Relaxed point defects in Zn2SSe (R3m)

Each is one defect in a periodic cell, named by the atoms that it adds and removes. Nearby atoms may have rearranged, and its site needn't be the most stable one. Unless it was free, the lattice is the bulk crystal's, which may come from another functional.

Zn in place of one Se atom (S12Se11Zn25, charge -2), relaxed in r2SCAN:
48
Lattice="-7.8167 2.2565 -6.3877 -1.9542 -7.8977 -6.3877 -9.7709 1.1282 6.3877" pbc="T T T"
S -9.732 -5.619 -10.231
Zn -9.776 -3.314 -9.669
Se -13.94 -3.456 -7.302
Se -5.875 -3.386 -7.346
Se -3.671 -6.84 -7.168
Se -9.838 -3.296 -7.241
Se -7.751 0.249 -7.175
Zn -7.855 -4.526 -6.578
Zn -11.893 -4.435 -6.498
Zn -9.679 -1.007 -6.431
Zn -16.17 -4.769 -6.225
Zn -18.737 -4.029 -5.981
S -7.729 -4.466 -4.285
S -11.756 -4.48 -4.19
S -3.922 -4.506 -4.083
S -13.684 -1.127 -4.147
S -9.769 -1.109 -4.081
S -5.863 -1.142 -4.081
S -11.709 2.242 -4.076
S -17.597 -1.051 -3.961
S -15.573 -4.565 -3.937
Zn -9.709 -5.585 -3.548
Zn -5.905 -5.638 -3.354
Zn -15.635 -2.255 -3.402
Zn -11.74 -2.269 -3.378
Zn -7.83 -2.305 -3.357
Zn -3.899 -2.249 -3.36
Zn -13.704 1.128 -3.373
Zn -9.782 1.12 -3.32
Zn -5.814 1.085 -3.266
Zn -13.596 -5.625 -3.223
Zn -9.499 -5.538 -1.296
Se -8.025 -2.446 -0.919
Se -3.933 -2.275 -0.9
Se -11.8 -2.179 -0.92
Se -13.641 1.02 -0.914
Se -9.745 1.143 -0.874
Se -5.824 1.032 -0.839
Zn -13.713 -3.422 -0.068
Zn -5.96 -3.429 -0.111
Zn -7.84 -0.188 -0.099
Zn -15.678 -0.002 -0.064
Zn -11.69 0.013 0.031
Zn -3.768 0.009 -0.036
Zn -10.267 -3.754 0.118
S -7.809 -0.04 2.204
S -11.701 0.019 2.362
Zn -9.72 -1.069 3.157

Zn in place of one Se atom (S12Se11Zn25, charge -4), relaxed in r2SCAN:
48
Lattice="-7.8167 2.2565 -6.3877 -1.9542 -7.8977 -6.3877 -9.7709 1.1282 6.3877" pbc="T T T"
S -9.832 -5.678 -10.349
Zn -9.717 -3.395 -9.727
Se -9.745 -3.455 -7.259
Se -13.562 -3.404 -7.336
Se -5.764 -3.314 -7.276
Se -3.936 -6.824 -7.214
Se -7.925 0.027 -7.203
Zn -7.711 -4.495 -6.473
Zn -11.711 -4.603 -6.424
Zn -9.798 -1.197 -6.4
Zn -15.814 -3.616 -6.142
S -7.698 -4.429 -4.182
S -11.798 -4.505 -4.13
S -3.872 -4.519 -4.093
S -9.802 -1.164 -4.063
S -13.686 -1.146 -4.109
S -5.816 -1.069 -4.104
S -11.759 2.231 -4.069
S -17.615 -1.139 -4.025
S -15.583 -4.527 -3.909
Zn -5.858 -5.634 -3.372
Zn -7.745 -2.22 -3.361
Zn -3.883 -2.249 -3.375
Zn -13.654 -5.699 -3.289
Zn -11.793 -2.3 -3.274
Zn -15.693 -2.221 -3.348
Zn -13.789 1.103 -3.326
Zn -9.817 1.082 -3.303
Zn -5.862 1.173 -3.338
Zn -9.738 -5.151 -2.954
Zn -9.531 -6.84 -1.309
Se -7.887 -2.327 -0.974
Se -11.521 -2.469 -0.865
Se -3.927 -2.276 -0.903
Se -9.842 1.038 -0.865
Se -5.903 1.114 -0.873
Se -13.692 1.276 -0.892
Zn -9.894 -4.543 -0.513
Zn -13.581 -3.392 -0.078
Zn -5.938 -3.397 -0.1
Zn -11.904 -0.191 -0.123
Zn -7.868 -0.146 -0.057
Zn -15.639 0.12 -0.086
Zn -3.948 -0.014 -0.016
Zn -11.462 -6.438 0.05
S -7.87 -0.116 2.224
S -11.714 -0.029 2.305
Zn -9.759 -1.205 3.093

Zn in place of one Se atom (S12Se11Zn25, charge +3, atomic moments summing to 0.5 μB), relaxed in r2SCAN:
48
Lattice="-7.8167 2.2565 -6.3877 -1.9542 -7.8977 -6.3877 -9.7709 1.1282 6.3877" pbc="T T T"
S -9.738 -5.635 -10.413
Zn -9.818 -3.376 -9.716
Se -3.86 -6.732 -7.298
Se -9.762 -3.361 -7.271
Se -5.851 -3.421 -7.293
Se -13.715 -3.341 -7.305
Se -7.772 -0.026 -7.286
Zn -11.746 -4.46 -6.424
Zn -7.817 -4.497 -6.412
Zn -13.625 -1.108 -6.371
Zn -15.377 -4.631 -6.263
Zn -3.925 -4.512 -6.343
Zn -5.854 -1.257 -6.315
Zn -9.876 -1.167 -6.336
Zn -8.061 2.139 -6.253
S -11.753 -4.48 -4.072
S -7.805 -4.498 -4.064
S -13.661 -1.145 -4.064
S -11.691 2.271 -4.078
S -15.655 -4.513 -4.034
S -3.917 -4.513 -4.046
S -17.593 -1.164 -4.039
S -9.753 -1.101 -4.043
S -5.874 -1.14 -4.032
Zn -9.782 -5.565 -3.796
Zn -13.683 -5.65 -3.355
Zn -5.858 -5.652 -3.376
Zn -11.69 -2.225 -3.362
Zn -7.837 -2.246 -3.356
Zn -13.574 1.086 -3.444
Zn -15.603 -2.251 -3.347
Zn -3.937 -2.278 -3.34
Zn -9.768 1.144 -3.329
Zn -5.862 1.089 -3.313
Zn -15.644 2.724 -1.548
Se -11.763 -2.257 -0.906
Se -7.79 -2.296 -0.885
Se -3.889 -2.227 -0.897
Se -13.716 1.106 -0.927
Se -5.834 1.14 -0.867
Se -9.771 1.164 -0.872
Zn -7.799 0.001 -0.14
Zn -11.647 -0.027 0.021
Zn -3.878 0.015 -0.018
Zn -9.787 -2.946 0.152
S -11.763 0.008 2.322
S -7.825 -0.004 2.388
Zn -9.886 -1.176 3.006

Zn in place of one Se atom (S12Se11Zn25, charge -3, atomic moments summing to 0.6 μB), loosely relaxed in r2SCAN:
48
Lattice="-7.8167 2.2565 -6.3877 -1.9542 -7.8977 -6.3877 -9.7709 1.1282 6.3877" pbc="T T T"
S -9.791 -5.655 -10.307
Zn -9.719 -3.351 -9.725
Se -13.713 -3.41 -7.296
Se -9.775 -3.378 -7.267
Se -5.802 -3.343 -7.268
Se -3.879 -6.826 -7.21
Se -7.822 0.124 -7.205
Zn -11.767 -4.547 -6.476
Zn -7.78 -4.503 -6.489
Zn -9.74 -1.112 -6.404
Zn -15.943 -4.132 -6.174
S -11.813 -4.449 -4.171
S -7.735 -4.418 -4.192
S -3.901 -4.515 -4.076
S -17.594 -1.145 -4.052
S -13.693 -1.12 -4.096
S -9.788 -1.129 -4.067
S -5.824 -1.088 -4.077
S -11.739 2.249 -4.053
S -15.593 -4.52 -3.902
Zn -3.879 -2.249 -3.361
Zn -13.623 -5.685 -3.284
Zn -5.892 -5.622 -3.347
Zn -15.681 -2.203 -3.332
Zn -11.795 -2.244 -3.288
Zn -7.768 -2.218 -3.345
Zn -13.752 1.126 -3.321
Zn -9.803 1.105 -3.299
Zn -5.851 1.14 -3.286
Zn -9.785 -5.117 -3.114
Zn -9.631 -6.826 -1.517
Se -11.564 -2.435 -0.88
Se -7.936 -2.436 -0.943
Se -3.916 -2.267 -0.889
Se -9.796 1.062 -0.86
Se -13.626 1.171 -0.862
Se -5.901 1.079 -0.843
Zn -9.887 -4.495 -0.618
Zn -13.608 -3.395 -0.066
Zn -5.915 -3.396 -0.071
Zn -11.797 -0.185 -0.07
Zn -7.875 -0.209 -0.06
Zn -15.618 0.076 -0.059
Zn -3.905 0 -0.003
Zn -11.365 -6.322 0.178
S -7.848 -0.113 2.226
S -11.696 -0.026 2.328
Zn -9.734 -1.217 3.083

One interstitial Zn atom (S25Se25Zn51, charge +2), relaxed in r2SCAN:
101
Lattice="-9.7709 -5.6412 6.3877 0 11.2824 6.3877 -9.7709 5.6412 -6.3877" pbc="T T T"
S -9.772 5.641 -4.039
Zn -11.728 4.515 -3.316
Zn -7.797 4.526 -3.333
Zn -9.751 7.908 -3.335
Se -17.566 1.142 -0.901
Se -13.68 1.134 -0.888
Se -9.781 1.125 -0.884
Se -5.892 1.139 -0.901
Se -1.952 1.166 -0.9
Se -15.631 4.511 -0.887
Se -11.731 4.511 -0.884
Se -7.822 4.509 -0.891
Se -3.925 4.5 -0.91
Se -13.689 7.891 -0.883
Se -9.778 7.897 -0.893
Se -5.881 7.889 -0.9
Se -11.733 11.252 -0.901
Se -7.839 11.277 -0.911
Se -9.741 14.65 -0.903
Zn -15.618 0.012 0.001
Zn -7.839 0.013 0.014
Zn -17.571 3.392 0.002
Zn -13.681 3.385 -0.003
Zn -9.778 3.383 -0.019
Zn -5.877 3.39 -0.001
Zn -11.73 6.764 -0.019
Zn -7.833 6.761 -0.022
Zn -13.681 10.129 0.015
Zn -9.774 10.14 -0.001
Zn -19.448 0.049 0.067
Zn -4 0.059 0.061
Zn -11.719 13.43 0.062
S -15.633 0.008 2.32
S -11.731 0.007 2.317
S -7.811 0.009 2.328
S -3.906 0.007 2.345
S -17.582 3.383 2.321
S -13.68 3.386 2.321
S -9.778 3.389 2.312
S -5.868 3.382 2.319
S -1.954 3.378 2.339
S -3.92 6.729 2.293
S -15.635 6.765 2.315
S -11.727 6.764 2.311
S -7.831 6.763 2.31
S -13.67 10.155 2.328
S -9.776 10.153 2.319
S -5.903 10.166 2.293
S -11.719 13.541 2.346
S -7.823 13.545 2.338
Zn -4.052 8.943 2.942
Zn -13.681 -1.111 3.025
Zn -9.774 -1.096 3.012
Zn -15.627 2.263 3.045
Zn -11.723 2.263 3.02
Zn -7.832 2.271 3.027
Zn -17.576 5.634 3.025
Zn -13.677 5.642 3.015
Zn -9.783 5.637 3.028
Zn -5.898 5.629 3.025
Zn -1.957 5.636 3.042
Zn -15.611 9.01 3.01
Zn -11.72 9.007 3.027
Zn -7.844 9.003 3.025
Zn -5.868 12.413 3.041
Zn -5.869 -1.111 3.062
Zn -3.929 2.269 3.066
Zn -13.668 12.397 3.061
Zn -9.771 12.389 3.065
Zn -1.968 10.151 4.654
Se -9.749 -1.137 5.47
Se -11.73 2.228 5.488
Se -7.816 2.246 5.478
Se -5.845 5.627 5.48
Se -13.709 5.655 5.485
Se -9.743 5.659 5.489
Se -11.734 9.036 5.479
Se -3.944 9.005 5.495
Se -15.632 9.051 5.47
Se -7.822 9.05 5.48
Zn -11.723 4.517 6.186
Zn -13.706 1.121 6.343
Zn -15.653 4.496 6.342
Zn -7.804 4.491 6.343
Zn -9.785 7.921 6.343
Zn -11.717 -2.082 6.439
Zn -9.76 1.12 6.35
Zn -5.872 1.118 6.375
Zn -17.433 7.818 6.438
Zn -6.027 7.803 6.45
Zn -13.681 7.914 6.35
Zn -11.738 11.284 6.376
S -9.773 1.097 8.683
S -11.732 4.509 8.701
S -7.785 4.531 8.68
S -13.708 7.915 8.684
S -9.741 7.921 8.681
S -5.849 7.907 8.729
Zn -9.651 3.32 9.311
Zn -11.721 6.913 9.318
Zn -7.806 6.778 9.431

Se in place of one Zn atom (S25Se26Zn49, charge +2), relaxed in r2SCAN:
100
Lattice="-9.7709 -5.6412 6.3877 0 11.2824 6.3877 -9.7709 5.6412 -6.3877" pbc="T T T"
S -9.77 5.64 -3.829
Zn -11.769 4.49 -3.265
Zn -7.769 4.484 -3.274
Zn -9.774 7.953 -3.279
Se -17.512 1.183 -0.988
Se -2.019 1.178 -0.984
Se -9.779 14.591 -0.972
Se -13.696 1.141 -0.902
Se -9.767 1.125 -0.884
Se -5.836 1.138 -0.904
Se -15.629 4.496 -0.904
Se -3.905 4.496 -0.905
Se -13.681 7.903 -0.884
Se -9.77 7.91 -0.851
Se -5.86 7.901 -0.881
Se -11.706 11.297 -0.904
Se -7.833 11.296 -0.905
Se -11.726 4.514 -0.838
Se -7.804 4.508 -0.848
Zn -13.677 3.384 0.014
Zn -9.761 3.37 0.012
Zn -5.854 3.38 0.012
Zn -11.733 6.785 0.012
Zn -7.809 6.774 0.003
Zn -9.77 10.16 0.012
S -15.638 0.003 2.332
S -11.727 0.009 2.311
S -7.811 0.01 2.309
S -3.901 0 2.338
S -17.59 3.383 2.333
S -13.682 3.385 2.329
S -9.769 3.387 2.33
S -5.856 3.384 2.328
S -1.952 3.388 2.335
S -15.629 6.764 2.311
S -11.724 6.772 2.33
S -7.813 6.773 2.325
S -3.913 6.767 2.309
S -13.67 10.156 2.309
S -9.769 10.161 2.327
S -5.867 10.153 2.309
S -11.725 13.546 2.344
S -7.815 13.542 2.336
Zn -13.666 -1.123 3.026
Zn -9.769 -1.102 2.998
Zn -5.875 -1.125 3.028
Zn -11.719 2.268 3.033
Zn -7.821 2.268 3.033
Zn -13.667 5.642 3.032
Zn -9.768 5.645 3.027
Zn -5.873 5.642 3.031
Zn -17.58 5.653 3.026
Zn -1.962 5.658 3.028
Zn -15.611 9.016 2.999
Zn -11.717 9.019 3.034
Zn -7.821 9.018 3.032
Zn -3.927 9.016 3.002
Zn -13.686 12.398 3.032
Zn -5.854 12.397 3.03
Zn -15.62 2.267 3.065
Zn -3.92 2.266 3.061
Zn -9.769 12.396 3.063
Se -9.768 -1.11 5.462
Se -11.727 2.247 5.483
Se -7.81 2.246 5.483
Se -9.769 5.645 5.478
Se -5.848 5.649 5.481
Se -13.692 5.651 5.483
Se -15.627 9.027 5.464
Se -11.734 9.041 5.483
Se -7.807 9.039 5.482
Se -3.915 9.029 5.468
Zn -11.734 4.511 6.315
Zn -7.805 4.51 6.316
Zn -9.771 7.912 6.315
Zn -11.704 -2.153 6.419
Zn -7.832 -2.155 6.417
Zn -13.67 1.123 6.37
Zn -9.769 1.144 6.358
Zn -5.868 1.123 6.371
Zn -15.634 4.526 6.37
Zn -3.906 4.526 6.369
Zn -17.498 7.866 6.42
Zn -13.67 7.898 6.357
Zn -5.872 7.897 6.356
Zn -2.057 7.863 6.434
Zn -15.564 11.23 6.416
Zn -3.968 11.229 6.423
Zn -11.732 11.285 6.371
Zn -7.802 11.283 6.369
S -9.77 1.13 8.695
S -11.739 4.509 8.663
S -7.802 4.509 8.664
S -13.684 7.904 8.692
S -9.77 7.917 8.662
S -5.853 7.905 8.689
Zn -11.717 6.77 9.247
Zn -7.821 6.77 9.247
Zn -9.771 3.402 9.252
Se -9.765 5.644 12.673

One Zn vacancy (S25Se25Zn49, charge -2), relaxed in r2SCAN:
99
Lattice="-9.7709 -5.6412 6.3877 0 11.2824 6.3877 -9.7709 5.6412 -6.3877" pbc="T T T"
Zn -9.773 5.638 -6.369
S -9.772 5.639 -4.047
Zn -11.729 4.508 -3.313
Zn -7.82 4.505 -3.302
Zn -9.778 7.897 -3.302
Se -17.589 1.126 -0.873
Se -13.669 1.124 -0.882
Se -9.773 1.124 -0.9
Se -5.879 1.125 -0.882
Se -1.955 1.128 -0.875
Se -15.631 4.523 -0.882
Se -11.718 4.514 -0.876
Se -7.839 4.509 -0.867
Se -3.916 4.523 -0.883
Se -13.677 7.893 -0.895
Se -9.779 7.878 -0.866
Se -5.868 7.893 -0.893
Se -11.735 11.269 -0.881
Se -7.81 11.271 -0.883
Se -9.771 14.664 -0.876
Zn -13.672 3.388 0.006
Zn -5.875 3.388 0.005
Zn -1.961 3.394 -0.002
Zn -9.772 10.14 0.003
Zn -7.811 13.527 -0.002
Zn -9.786 3.362 0.08
Zn -11.738 6.76 0.085
Zn -7.814 6.765 0.075
S -15.641 -0.002 2.328
S -11.742 -0.02 2.322
S -7.814 -0.018 2.327
S -3.911 -0.002 2.326
S -17.593 3.379 2.328
S -13.672 3.388 2.328
S -9.785 3.382 2.338
S -5.883 3.391 2.328
S -1.959 3.382 2.33
S -15.658 6.764 2.322
S -11.733 6.756 2.342
S -7.822 6.764 2.333
S -3.892 6.766 2.325
S -9.775 10.131 2.325
S -13.692 10.164 2.329
S -5.856 10.167 2.328
S -11.728 13.536 2.326
S -7.821 13.535 2.33
Zn -13.682 -1.135 3.042
Zn -9.781 -1.138 3.028
Zn -5.87 -1.135 3.042
Zn -11.66 2.274 3.012
Zn -7.905 2.285 3.008
Zn -17.594 5.641 3.042
Zn -1.952 5.645 3.044
Zn -13.63 5.686 3.015
Zn -5.93 5.691 3.007
Zn -11.742 8.933 3.009
Zn -7.806 8.939 3.005
Zn -15.646 9.021 3.028
Zn -3.903 9.025 3.026
Zn -13.689 12.407 3.043
Zn -9.774 12.37 3.046
Zn -5.857 12.409 3.044
Zn -15.609 2.27 3.053
Zn -3.943 2.271 3.051
Se -9.771 5.638 5.343
Se -9.774 -1.125 5.498
Se -11.725 2.273 5.491
Se -7.823 2.275 5.488
Se -13.665 5.63 5.494
Se -5.881 5.633 5.489
Se -15.63 9.02 5.497
Se -11.712 9.009 5.49
Se -7.831 9.011 5.489
Se -3.912 9.023 5.497
Zn -11.628 4.567 6.346
Zn -7.912 4.567 6.348
Zn -9.77 7.783 6.346
Zn -7.814 -2.248 6.384
Zn -9.772 1.15 6.366
Zn -13.663 1.156 6.383
Zn -5.884 1.157 6.378
Zn -15.6 4.509 6.387
Zn -3.948 4.51 6.387
Zn -13.659 7.881 6.369
Zn -5.883 7.883 6.366
Zn -1.961 7.886 6.382
Zn -11.711 11.246 6.379
Zn -7.836 11.246 6.385
Zn -15.623 11.278 6.383
Zn -3.921 11.281 6.382
S -9.773 1.134 8.711
S -11.722 4.514 8.707
S -7.823 4.515 8.708
S -13.673 7.891 8.713
S -9.772 7.89 8.707
S -5.871 7.893 8.711
Zn -9.773 3.395 9.438
Zn -11.714 6.76 9.44
Zn -7.83 6.762 9.441
